Relaxed structures: NiSi on Si(001), with segregated Al

The contact is strained to fit the semiconductor's face, in one or more orientations, and the learned potential PET-MAD chose the terminations. DFT then relaxed each cell, with the semiconductor's middle held.

A periodic cell with two interfaces (Al2Ni32Si90), relaxed in r2SCAN:
124
Lattice="7.6929 0 0 0 7.6929 0 -2.6755 2.5889 33.158" pbc="T T T"
Si 0 1.923 0.68
Si 3.846 1.923 0.68
Si 0 5.77 0.68
Si 3.846 5.77 0.68
Si 1.923 1.923 2.04
Si 5.77 1.923 2.04
Si 1.923 5.77 2.04
Si 5.77 5.77 2.04
Si 1.923 3.846 3.4
Si 5.77 3.846 3.4
Si 1.923 7.693 3.4
Si 5.77 7.693 3.4
Si 0 3.846 4.76
Si 3.846 3.846 4.76
Si 0 7.693 4.76
Si 3.846 7.693 4.76
Si 3.844 1.89 6.142
Si 0.005 1.955 6.118
Si 3.846 5.796 6.118
Si -0.029 5.734 6.155
Si 1.91 1.91 7.516
Si 5.794 1.932 7.499
Si 1.936 5.756 7.484
Si 5.725 5.744 7.556
Si 2.169 3.847 8.897
Si 5.387 3.808 8.946
Si 1.621 7.672 8.882
Si 6.081 7.712 8.907
Si 3.848 7.3 9.628
Si -0.041 3.487 9.667
Ni 0.025 7.25 10.55
Ni 3.723 3.42 10.64
Ni 5.114 1.031 10.88
Si 2.859 1.332 10.993
Si -0.424 1.695 11.022
Ni 1.381 4.779 10.994
Si -0.865 5.217 11.073
Si 3.507 5.599 11.095
Ni 1.211 1.052 12.525
Si 5.287 2.612 12.46
Si 2.172 3.241 12.509
Ni -0.155 3.446 12.54
Ni 5.147 4.852 12.523
Si 1.447 6.508 12.453
Al 6.074 7.221 12.5
Ni 3.631 7.399 12.544
Ni 1.356 4.869 14.079
Si -0.928 5.115 14.135
Si 3.545 5.704 14.093
Si 2.843 1.266 14.172
Si -0.371 1.802 14.151
Ni 3.725 3.421 14.199
Ni 5.108 8.772 14.152
Ni -0.01 7.24 14.287
Ni -0.155 3.497 15.699
Si 5.936 7.094 15.72
Ni 3.694 7.325 15.724
Si 5.355 2.628 15.784
Si 2.093 3.25 15.783
Ni 5.13 4.904 15.773
Si 1.556 6.425 15.791
Ni 1.296 8.76 15.843
Si -0.38 1.91 17.347
Ni -0.12 7.269 17.295
Ni 3.738 3.432 17.366
Ni 1.33 4.84 17.439
Si -0.919 5.085 17.356
Si 3.513 5.708 17.357
Ni 5.174 8.702 17.414
Si 2.931 8.933 17.419
Ni 5.145 4.917 18.944
Ni 1.184 8.792 18.857
Si 5.321 2.634 19.047
Si 2.104 3.223 19.007
Si 1.545 6.537 18.99
Si 6.027 7.073 18.971
Ni 3.76 7.258 18.99
Ni -0.183 3.468 19.061
Ni 3.72 3.489 20.624
Ni 1.33 4.894 20.604
Si -0.998 5.097 20.638
Ni -0.038 7.291 20.622
Ni 5.233 8.637 20.602
Al 2.79 8.812 20.645
Si -0.275 1.836 20.694
Si 3.583 5.73 20.687
Si 5.358 2.743 22.054
Si 2.042 3.127 22.079
Si 1.595 6.649 22.127
Ni -0.207 3.562 22.158
Si -1.686 7.01 22.153
Ni 3.751 7.311 22.269
Ni 5.145 4.922 22.511
Ni 1.147 8.789 22.602
Si 1.213 4.858 23.484
Si 5.019 8.734 23.521
Si 3.478 4.539 24.207
Si 2.786 8.329 24.246
Si -0.996 4.503 24.257
Si -0.45 8.371 24.273
Si 3.139 2.605 25.6
Si -0.738 6.441 25.639
Si -0.765 2.594 25.671
Si 3.072 6.417 25.656
Si 1.199 2.624 27.001
Si 5.018 2.562 27.038
Si 1.166 6.403 27.038
Si 5.02 6.468 27.015
Si 1.171 4.512 28.398
Si 5.017 4.512 28.398
Si 1.171 8.359 28.398
Si 5.017 8.359 28.398
Si -0.752 4.512 29.758
Si 3.094 4.512 29.758
Si -0.752 8.359 29.758
Si 3.094 8.359 29.758
Si -0.752 2.589 31.118
Si 3.094 2.589 31.118
Si -0.752 6.435 31.118
Si 3.094 6.435 31.118
Si 1.171 2.589 32.478
Si 5.017 2.589 32.478
Si 1.171 6.435 32.478
Si 5.017 6.435 32.478

A periodic cell with two interfaces (Al2Ni62Si168), relaxed in r2SCAN:
232
Lattice="3.8464 7.6929 0 -7.6929 7.6929 0 -0.3667 -3.5777 41.4825" pbc="T T T"
Si 0 1.923 0.68
Si -3.846 5.77 0.68
Si 0 5.77 0.68
Si -3.846 9.616 0.68
Si 0 9.616 0.68
Si -3.846 13.463 0.68
Si -1.923 1.923 2.04
Si -5.77 5.77 2.04
Si -1.923 5.77 2.04
Si 1.923 5.77 2.04
Si -5.77 9.616 2.04
Si -1.923 9.616 2.04
Si -1.923 3.846 3.4
Si 1.923 3.846 3.4
Si -5.77 7.693 3.4
Si -1.923 7.693 3.4
Si 1.923 7.693 3.4
Si -1.923 11.539 3.4
Si 0 0 4.76
Si -3.846 3.846 4.76
Si 0 3.846 4.76
Si -3.846 7.693 4.76
Si 0 7.693 4.76
Si -3.846 11.539 4.76
Si -0.049 1.891 6.098
Si -3.824 5.79 6.105
Si 0.097 5.785 6.133
Si -3.87 9.602 6.136
Si -0.027 9.61 6.121
Si -3.844 13.489 6.162
Si -1.856 5.825 7.397
Si -5.841 9.517 7.446
Si -1.959 1.771 7.478
Si -5.736 5.861 7.475
Si -1.941 9.619 7.504
Si 1.976 5.793 7.644
Si -1.872 3.815 8.561
Si 1.798 3.709 8.782
Si -1.947 11.629 8.771
Si -1.799 7.683 8.863
Si -5.882 7.714 8.969
Si 1.896 7.701 9.181
Si -3.758 4.09 9.795
Si -0.142 3.683 10.109
Si -3.771 8.126 10.051
Ni 0.04 -0.492 10.354
Si -0.119 7.787 10.55
Si -0.631 1.515 10.842
Si -2.975 12.125 10.813
Si -3.047 5.982 10.921
Si -5.038 11.037 10.912
Si -0.804 5.441 11.596
Si -3.017 9.682 11.706
Si 2.473 6.167 11.769
Al -6.008 8.091 11.83
Si -3.648 3.324 11.958
Ni 1.216 4.398 12.333
Ni -1.376 3.051 12.37
Ni -6.906 5.942 12.447
Ni -3.736 7.554 12.376
Ni -0.834 9.038 12.365
Ni 0.491 6.86 12.83
Ni -0.557 0.523 12.927
Ni -1.917 11.368 12.903
Ni -4.982 9.911 12.995
Ni -2.676 5.243 13.069
Si -2.65 1.372 13.471
Si -4.923 5.907 13.495
Si -1.82 7.45 13.638
Si -4.3 12.082 13.576
Si 0.436 2.741 13.653
Si 1.087 5.297 14.513
Si -7.336 6.806 14.536
Si -4.23 8.357 14.51
Si -1.193 9.883 14.523
Si -1.889 3.742 14.57
Ni 1.943 7.494 15.037
Ni -4.206 4.405 15.054
Ni -1.106 5.936 15.116
Ni -6.478 8.963 15.079
Ni -3.433 10.573 15.067
Ni -3.04 2.111 15.703
Ni 3.081 5.171 15.745
Ni -5.339 6.711 15.733
Ni 0.056 3.627 15.801
Ni -2.286 8.251 15.785
Si -0.785 1.41 16.284
Si -3.104 6.039 16.288
Si -0.008 7.592 16.284
Si -5.391 10.642 16.305
Si -2.323 12.197 16.273
Si -3.799 3.616 17.246
Si 2.341 6.702 17.238
Si -0.716 5.159 17.296
Si -6.1 8.206 17.274
Si -3.041 9.777 17.268
Ni -1.548 2.938 17.779
Ni 1.54 4.476 17.804
Ni -6.934 6.007 17.782
Ni -3.848 7.552 17.808
Ni -0.764 9.108 17.786
Ni -0.386 0.625 18.459
Ni -2.704 5.252 18.47
Ni 0.394 6.805 18.469
Ni -5.012 9.852 18.481
Ni -1.921 11.402 18.464
Si -2.645 1.325 19.011
Si 0.421 2.839 19.005
Si -4.964 5.919 19.006
Si -1.875 7.48 18.994
Si -4.184 12.069 19.001
Si -1.935 3.737 19.964
Si 1.145 5.277 19.973
Si -7.326 6.79 19.971
Si -4.25 8.332 19.995
Si -1.149 9.893 19.979
Ni 1.165 1.306 20.524
Ni -4.203 4.408 20.535
Ni -1.109 5.963 20.496
Ni 1.979 7.502 20.504
Ni -3.419 10.553 20.508
Ni -3.03 2.134 21.205
Ni 0.03 3.639 21.172
Ni 3.106 5.158 21.182
Ni -5.368 6.694 21.192
Ni -2.26 8.262 21.176
Si -6.175 4.483 21.735
Si -3.075 6.039 21.7
Si 0.002 7.619 21.698
Si -5.397 10.615 21.688
Si -0.791 1.437 21.76
Si -3.791 3.642 22.748
Si -0.703 5.194 22.673
Si 2.377 6.692 22.679
Si -6.166 8.176 22.728
Si -3.038 9.752 22.693
Ni 1.517 4.439 23.171
Ni -6.954 5.985 23.247
Ni -3.833 7.549 23.186
Ni -1.5 2.985 23.28
Ni -0.758 9.134 23.257
Ni 0.414 6.864 23.848
Ni -5.805 3.679 23.896
Ni -2.642 5.272 23.908
Ni -5.031 9.815 23.878
Ni -0.466 0.632 23.973
Si -4.955 5.918 24.406
Si -1.852 7.476 24.414
Si -4.215 12.016 24.428
Si -2.669 1.4 24.5
Si 0.483 2.785 24.465
Si 1.137 5.272 25.277
Si -4.248 8.326 25.367
Si -1.745 3.894 25.518
Si -1.185 9.864 25.518
Al 0.309 -0.975 25.627
Ni -4.292 4.371 25.874
Ni -3.412 10.526 25.938
Ni -2.171 -0.273 26.035
Ni 1.212 1.231 26.025
Ni -0.902 6.101 25.963
Ni -2.972 2.314 26.639
Ni 0.368 3.64 26.646
Ni 2.908 4.933 26.643
Ni -5.121 6.658 26.629
Ni -2.385 8.086 26.588
Si -0.857 1.552 26.795
Si -6.29 4.717 27.033
Si -2.917 5.802 27.024
Si -0.263 8.039 27.27
Si -5.234 10.321 27.276
Si 2.192 6.501 28.101
Si -5.901 8.07 28.282
Si -2.566 3.837 28.435
Ni -2.257 0.839 28.489
Si 1.592 4.345 28.73
Si -2.261 8.765 28.775
Si -6.149 3.46 28.977
Si -0.24 0.264 29.639
Si -0.557 4.1 29.75
Si -4.173 8.041 29.906
Si -0.248 8.094 29.887
Si -4.211 4.082 30.075
Si -4.239 11.724 30.152
Si -0.377 2.166 31.14
Si -0.396 6.067 31.129
Si -0.296 -1.582 31.225
Si -4.185 6.095 31.26
Si -4.152 2.185 31.412
Si -4.277 9.811 31.448
Si 1.554 6.054 32.525
Si -6.107 6.075 32.632
Si -2.254 6.069 32.605
Si -2.209 2.174 32.661
Si 1.461 2.173 32.672
Si -2.282 9.859 32.7
Si -2.281 0.237 33.982
Si -6.126 4.133 33.993
Si -2.25 4.133 33.976
Si 1.543 4.148 33.957
Si -2.278 7.943 34.033
Si -6.165 7.958 34.033
Si -4.193 4.119 35.344
Si -4.219 11.814 35.34
Si -0.386 0.25 35.377
Si -0.353 4.133 35.359
Si -4.218 7.961 35.368
Si -0.35 7.958 35.366
Si -0.367 -1.655 36.723
Si -4.213 2.192 36.723
Si -0.367 2.192 36.723
Si -4.213 6.038 36.723
Si -0.367 6.038 36.723
Si -4.213 9.885 36.723
Si -2.29 2.192 38.083
Si 1.556 2.192 38.083
Si -6.136 6.038 38.083
Si -2.29 6.038 38.083
Si 1.556 6.038 38.083
Si -2.29 9.885 38.083
Si -2.29 0.269 39.443
Si -6.136 4.115 39.443
Si -2.29 4.115 39.443
Si 1.556 4.115 39.443
Si -6.136 7.962 39.443
Si -2.29 7.962 39.443
Si -0.367 0.269 40.803
Si -4.213 4.115 40.803
Si -0.367 4.115 40.803
Si -4.213 7.962 40.803
Si -0.367 7.962 40.803
Si -4.213 11.808 40.803

A periodic cell with two interfaces (Al2Ni57Si156), relaxed in r2SCAN:
215
Lattice="3.8464 7.6929 0 -7.6929 7.6929 0 3.8437 1.9004 38.4645" pbc="T T T"
Si 0 1.923 0.68
Si -3.846 5.77 0.68
Si 0 5.77 0.68
Si -3.846 9.616 0.68
Si 0 9.616 0.68
Si -3.846 13.463 0.68
Si -1.923 5.77 2.04
Si 1.923 5.77 2.04
Si -5.77 9.616 2.04
Si -1.923 9.616 2.04
Si 1.923 9.616 2.04
Si -1.923 13.463 2.04
Si -1.923 3.846 3.4
Si 1.923 3.846 3.4
Si -5.77 7.693 3.4
Si -1.923 7.693 3.4
Si 1.923 7.693 3.4
Si -1.923 11.539 3.4
Si 0 3.846 4.76
Si -3.846 7.693 4.76
Si 0 7.693 4.76
Si 3.846 7.693 4.76
Si -3.846 11.539 4.76
Si 0 11.539 4.76
Si 0 1.927 6.13
Si -3.817 5.764 6.13
Si -0.022 5.774 6.128
Si -3.856 9.613 6.109
Si 0.017 9.618 6.107
Si -3.846 13.465 6.125
Si -1.916 9.56 7.43
Si 1.902 5.803 7.467
Si -5.765 9.648 7.488
Si 1.918 9.643 7.498
Si -1.901 13.445 7.465
Si -1.919 5.771 7.554
Si 1.812 3.909 8.839
Si -5.669 7.691 8.798
Si 1.93 7.72 8.845
Si -1.97 11.462 8.762
Si -1.958 3.831 8.925
Si -1.857 7.728 8.898
Si 3.911 7.749 10.082
Si -3.894 11.575 10.094
Si -0.131 11.411 10.188
Si -0.065 3.805 10.339
Si -3.779 7.698 10.255
Si 0.065 7.677 10.295
Si -3.392 13.508 11.323
Si -4.572 9.71 11.392
Si 0.747 1.842 11.508
Si -3.864 5.679 11.458
Si 0.614 9.672 11.625
Si 0.278 5.713 11.688
Ni 3.723 7.622 12.486
Ni -3.516 11.584 12.467
Ni -1.873 5.74 12.629
Ni -0.307 7.823 12.613
Ni -2.823 8.714 12.558
Ni 2.725 10.205 12.6
Ni -0.976 11.088 12.558
Ni -1.805 13.797 12.822
Al 2.372 5.461 13.166
Si 1.813 8.336 13.421
Si 1.118 11.558 13.456
Si -3.579 6.857 13.566
Si -4.31 9.937 13.74
Si -1.275 9.272 14.085
Si 0.329 3.025 14.248
Si -0.412 6.074 14.245
Si -2.123 12.14 14.253
Si -2.698 15.378 14.282
Ni 2.813 7.062 15.128
Ni -2.54 5.522 15.227
Ni 0.405 8.034 15.191
Ni -3.338 8.523 15.245
Ni 2.053 10.125 15.152
Ni -0.348 11.083 15.219
Ni -4.16 11.713 15.181
Ni 1.191 4.896 15.278
Ni -1.133 14.045 15.302
Ni 1.946 1.865 15.353
Si -0.87 4.303 16.146
Si -1.628 7.396 16.147
Si 3.71 8.928 16.135
Si -2.465 10.458 16.145
Si -3.247 13.57 16.14
Si 1.425 6.638 16.87
Si -4.755 8.115 16.935
Si 0.65 9.707 16.869
Si -0.112 12.745 16.921
Si 2.183 3.574 16.962
Ni -1.881 5.679 17.805
Ni 3.501 7.237 17.814
Ni -2.66 8.759 17.812
Ni 2.735 10.295 17.806
Ni -3.427 11.851 17.811
Ni 1.284 1.651 17.888
Ni 0.511 4.763 17.904
Ni -0.249 7.825 17.863
Ni -1.027 10.875 17.866
Ni -1.804 13.933 17.876
Si 2.604 5.368 18.809
Si -3.553 6.867 18.814
Si 1.828 8.407 18.798
Si -4.319 9.97 18.803
Si 1.074 11.473 18.803
Si 0.292 3.037 19.529
Si -0.483 6.125 19.535
Si 4.915 7.64 19.536
Si -1.235 9.182 19.525
Si -2.015 12.254 19.54
Ni -3.332 8.593 20.431
Ni 1.968 1.852 20.525
Ni 1.187 4.932 20.53
Ni 2.819 7.046 20.482
Ni 0.425 7.99 20.535
Ni 2.046 10.085 20.47
Ni -0.344 11.064 20.507
Ni -4.098 11.687 20.455
Ni 1.284 13.179 20.457
Ni -1.116 14.136 20.534
Si -0.898 4.262 21.426
Si -1.661 7.41 21.408
Si 3.739 8.917 21.431
Si -2.418 10.486 21.427
Si 4.484 5.866 21.47
Si 2.233 3.556 22.178
Si 1.395 6.622 22.218
Si -4.742 8.166 22.165
Si 0.614 9.708 22.197
Si -0.14 12.745 22.187
Ni -1.89 5.683 22.98
Ni -2.667 8.791 23.034
Ni 0.541 4.674 23.101
Ni 3.501 7.266 23.136
Ni 5.151 9.395 23.133
Ni 2.723 10.209 23.079
Ni -3.417 11.843 23.127
Ni -0.303 7.873 23.179
Ni -1.033 10.879 23.192
Ni -1.79 13.965 23.162
Si 0.302 14.646 24.033
Si 1.735 8.312 24.134
Si -4.272 9.922 24.103
Si 1.094 11.467 24.086
Si 2.635 5.409 24.239
Si -0.393 6.085 24.628
Si 4.138 10.744 24.824
Si 4.983 7.689 24.884
Si -2.039 12.128 24.903
Al -1.477 9.276 25.193
Ni 1.413 13.308 25.414
Ni 2.055 9.965 25.576
Ni 1.985 1.865 25.719
Ni -1.138 13.986 25.685
Ni 3.558 3.952 25.759
Ni 1.127 4.917 25.808
Ni 2.909 7.217 25.808
Ni 0.394 7.711 25.93
Ni -0.171 11.438 25.931
Si -3.58 9.52 26.702
Si 4.498 5.806 26.754
Si 3.86 9.55 26.936
Si -0.735 5.805 26.988
Si 0.436 9.634 27.056
Si 0.374 13.43 27.295
Si 3.916 3.819 28.103
Si 3.741 7.573 28.191
Si 3.874 11.541 28.192
Si -0.045 7.678 28.298
Si -0.025 15.489 28.296
Si 0.024 11.461 28.446
Si 1.981 3.87 29.518
Si 1.892 7.597 29.634
Si 5.703 7.693 29.565
Si -1.968 11.519 29.637
Si -1.959 7.763 29.673
Si 2.016 11.502 29.682
Si 5.752 9.629 30.915
Si 1.937 5.704 30.995
Si -1.939 9.64 31.045
Si 1.945 9.553 30.989
Si -1.933 13.471 30.955
Si 1.932 13.47 30.98
Si 0.003 5.743 32.345
Si 3.858 5.749 32.346
Si -3.885 9.594 32.342
Si 3.864 9.592 32.339
Si -0.004 13.445 32.33
Si 0.013 9.6 32.351
Si 3.844 3.824 33.705
Si -0.003 7.67 33.705
Si 3.844 7.67 33.705
Si -0.003 11.516 33.705
Si 3.844 11.516 33.705
Si -0.003 15.363 33.705
Si 1.92 3.824 35.065
Si -1.926 7.67 35.065
Si 1.921 7.67 35.065
Si 5.767 7.67 35.065
Si -1.926 11.516 35.065
Si 1.921 11.516 35.065
Si 1.921 5.747 36.425
Si -1.926 9.593 36.425
Si 1.921 9.593 36.425
Si 5.767 9.593 36.425
Si -1.926 13.44 36.425
Si 1.921 13.44 36.425
Si -0.003 5.747 37.785
Si 3.844 5.747 37.785
Si -3.849 9.593 37.785
Si -0.003 9.593 37.785
Si 3.844 9.593 37.785
Si -0.003 13.44 37.785

A periodic cell with two interfaces (Al4Ni71Si189), relaxed in r2SCAN:
264
Lattice="3.8464 7.6929 0 -11.5393 3.8464 0 4.1455 -3.4511 40.34" pbc="T T T"
Si -3.846 1.923 0.68
Si 0 1.923 0.68
Si -7.693 5.77 0.68
Si -3.846 5.77 0.68
Si 0 5.77 0.68
Si -7.693 9.616 0.68
Si -3.846 9.616 0.68
Si -5.77 1.923 2.04
Si -1.923 1.923 2.04
Si -9.616 5.77 2.04
Si -5.77 5.77 2.04
Si -1.923 5.77 2.04
Si 1.923 5.77 2.04
Si -5.77 9.616 2.04
Si -9.616 3.846 3.4
Si -5.77 3.846 3.4
Si -1.923 3.846 3.4
Si 1.923 3.846 3.4
Si -5.77 7.693 3.4
Si -1.923 7.693 3.4
Si 1.923 7.693 3.4
Si 0 0 4.76
Si -7.693 3.846 4.76
Si -3.846 3.846 4.76
Si 0 3.846 4.76
Si -7.693 7.693 4.76
Si -3.846 7.693 4.76
Si 0 7.693 4.76
Si -3.843 1.925 6.123
Si 0.034 1.924 6.121
Si -7.731 5.758 6.124
Si -3.853 5.768 6.093
Si 0.016 5.771 6.132
Si -7.655 9.627 6.12
Si -3.877 9.619 6.145
Si -1.891 1.889 7.448
Si -5.786 5.746 7.422
Si -5.78 1.981 7.471
Si -1.945 5.75 7.452
Si 1.976 5.814 7.468
Si 1.918 1.922 7.557
Si -5.784 9.587 7.572
Si -1.925 7.718 8.744
Si -1.952 3.795 8.773
Si 1.993 3.933 8.839
Si -5.837 3.917 8.869
Si -5.805 7.567 8.861
Si 2.015 7.706 8.893
Si -9.673 3.829 8.968
Si 0.006 3.941 10.035
Si -3.882 3.683 10.12
Si 0.008 7.65 10.093
Si -3.832 7.806 10.083
Si -7.737 4.044 10.292
Si -7.669 7.637 10.316
Si -0.021 0.017 10.487
Si -4.528 1.782 11.401
Si -0.167 5.785 11.444
Si 0.372 2.156 11.452
Si -4.236 9.664 11.523
Si -6.64 9.44 11.564
Si -8.609 5.803 11.748
Si -3.335 7.154 12.249
Si -3.197 4.058 12.293
Al -2.257 0.685 12.371
Si 1.906 5.076 12.53
Ni -7.456 4.02 12.644
Ni -7.72 7.687 12.718
Ni 3.455 6.928 12.815
Ni -6.264 1.594 12.888
Ni -1.328 2.819 12.966
Ni -1.774 5.701 13.011
Al 1.887 -0.089 13.431
Ni 1.349 3.016 13.455
Ni -5.033 8.189 13.482
Ni -3.792 2.075 13.565
Ni -4.281 5.508 13.61
Ni 0.628 6.478 13.657
Si -6.366 6.226 13.946
Si -5.564 3.551 13.954
Si -0.106 1.269 14.117
Si -1.224 7.754 14.102
Si 4.541 5.435 14.209
Si -0.488 4.403 14.281
Si 2.968 3.536 14.971
Si -7.816 4.216 14.971
Si 2.406 6.831 14.981
Si -3.403 8.823 14.959
Si -2.134 2.426 15.11
Si -2.651 5.693 15.171
Ni -3.369 0.415 15.649
Ni 1.712 1.539 15.592
Ni -5.325 9.942 15.6
Ni -4.017 3.695 15.665
Ni 1.147 4.848 15.68
Ni -4.674 6.813 15.688
Ni -7.238 6.065 16.227
Ni -0.827 0.953 16.319
Ni -6.557 2.947 16.319
Ni 3.629 5.398 16.316
Ni -2.065 7.588 16.346
Ni -1.416 4.231 16.429
Si 1.086 -0.249 16.933
Si -4.6 1.845 16.942
Si 0.484 2.968 16.936
Si -0.169 6.273 16.93
Si -5.278 5.006 16.983
Si -5.945 8.135 16.968
Si -2.491 0.591 17.828
Si 2.631 1.825 17.762
Si -8.249 2.509 17.786
Si -3.735 7.072 17.814
Si -3.11 3.847 17.862
Si 1.989 5.036 17.859
Ni -0.568 -0.638 18.431
Ni -6.29 1.418 18.442
Ni -1.19 2.579 18.448
Ni 3.925 3.833 18.43
Ni -6.962 4.562 18.43
Ni -1.818 5.87 18.448
Ni 2.006 0.02 19.105
Ni -3.736 2.005 19.14
Ni 1.367 3.184 19.115
Ni -4.368 5.25 19.149
Ni 0.722 6.449 19.118
Ni -5.028 8.394 19.134
Si 0.072 1.192 19.742
Si -5.647 3.234 19.748
Si -0.567 4.424 19.716
Si 4.555 5.683 19.729
Si -1.187 7.696 19.728
Si -6.322 6.367 19.766
Si -2.075 2.38 20.64
Si 3.032 3.626 20.611
Si -7.868 4.313 20.602
Si -2.691 5.646 20.636
Si 2.388 6.835 20.611
Si -3.344 8.856 20.608
Ni -3.367 0.371 21.223
Ni 1.744 1.628 21.241
Ni -9.149 2.273 21.208
Ni 1.099 4.811 21.2
Ni -4.641 6.814 21.241
Ni -3.989 3.651 21.255
Ni -0.807 0.958 21.918
Ni 4.308 2.278 21.941
Ni -6.547 3.005 21.918
Ni -1.456 4.211 21.925
Ni 3.673 5.459 21.909
Ni -2.072 7.492 21.914
Si 1.148 -0.201 22.534
Si -4.588 1.802 22.514
Si 0.46 2.996 22.545
Si -0.18 6.214 22.491
Si -5.268 5.01 22.591
Si -5.951 8.149 22.552
Si -2.48 0.541 23.409
Si 2.63 1.879 23.448
Si -8.227 2.536 23.368
Si 1.998 5.032 23.364
Si -3.741 7.064 23.396
Si -3.111 3.837 23.471
Ni -0.531 -0.668 23.979
Ni -6.267 1.432 23.969
Ni -1.198 2.55 24.037
Ni -1.855 5.846 24.011
Ni 3.926 3.868 24.102
Ni -6.927 4.619 24.111
Ni 0.69 6.37 24.642
Ni 2.061 0.016 24.701
Ni -3.7 1.949 24.713
Ni 1.362 3.298 24.723
Ni -5.051 8.408 24.672
Ni -4.4 5.283 24.791
Si 0.146 1.188 25.273
Si -0.631 4.413 25.289
Si -1.168 7.684 25.254
Si -5.589 3.219 25.359
Si 4.602 5.707 25.383
Si -6.35 6.452 25.481
Si -7.183 1.254 26.058
Si 2.402 6.701 26.068
Si 3.69 0.348 26.262
Si -2.029 2.197 26.308
Si -2.754 5.785 26.276
Si 2.95 3.744 26.407
Ni 2.418 -1.633 26.848
Ni -3.327 0.157 26.81
Ni 1.744 1.682 26.812
Ni -3.877 3.483 26.818
Ni 0.988 4.889 26.825
Ni -4.656 7.19 26.871
Ni -0.688 0.711 27.396
Ni -1.516 4.209 27.369
Ni -2.041 7.725 27.432
Ni 4.201 2.237 27.624
Ni -6.494 2.763 27.608
Ni 3.808 5.742 27.619
Al -5.267 5.039 27.697
Si 0.164 2.833 27.994
Si -4.408 1.622 28.143
Si -0.592 6.117 28.142
Si 1.24 -0.106 28.289
Si 5.225 4.146 28.46
Al 1.84 6.753 28.62
Si 3.518 0.365 28.79
Si -3.111 4.192 28.943
Si -3.809 7.939 28.91
Si 4.226 6.014 29.943
Si -7.339 2.275 30.045
Si 4.187 2.396 29.99
Si -3.561 2.31 30.229
Si 0.314 3.12 30.293
Si -3.534 6.086 30.27
Si 0.211 5.539 30.364
Si 2.247 -1.545 31.421
Si 2.271 2.443 31.407
Si 2.294 6.165 31.421
Si -5.494 2.334 31.529
Si -1.579 2.334 31.489
Si -5.518 6.083 31.486
Si -1.649 6.141 31.659
Si 2.199 0.437 32.744
Si -1.576 0.395 32.811
Si 6.081 4.221 32.809
Si -5.46 0.42 32.9
Si -5.532 4.225 32.904
Si -1.684 4.196 32.947
Si 2.287 4.269 32.872
Si -3.509 0.401 34.204
Si 0.323 0.396 34.192
Si 4.079 0.395 34.208
Si 0.313 4.241 34.213
Si 4.19 4.252 34.23
Si -3.557 8.085 34.217
Si -3.604 4.237 34.26
Si 0.299 -1.528 35.58
Si 4.146 -1.528 35.58
Si -3.547 2.319 35.58
Si 0.299 2.319 35.58
Si 4.146 2.319 35.58
Si -3.547 6.165 35.58
Si 0.299 6.165 35.58
Si 2.222 -1.528 36.94
Si -5.471 2.319 36.94
Si -1.624 2.319 36.94
Si 2.222 2.319 36.94
Si 6.069 2.319 36.94
Si -1.624 6.165 36.94
Si 2.222 6.165 36.94
Si -5.471 0.395 38.3
Si -1.624 0.395 38.3
Si 2.222 0.395 38.3
Si -5.471 4.242 38.3
Si -1.624 4.242 38.3
Si 2.222 4.242 38.3
Si 6.069 4.242 38.3
Si -3.547 0.395 39.66
Si 0.299 0.395 39.66
Si 4.146 0.395 39.66
Si -3.547 4.242 39.66
Si 0.299 4.242 39.66
Si 4.146 4.242 39.66
Si -3.547 8.088 39.66
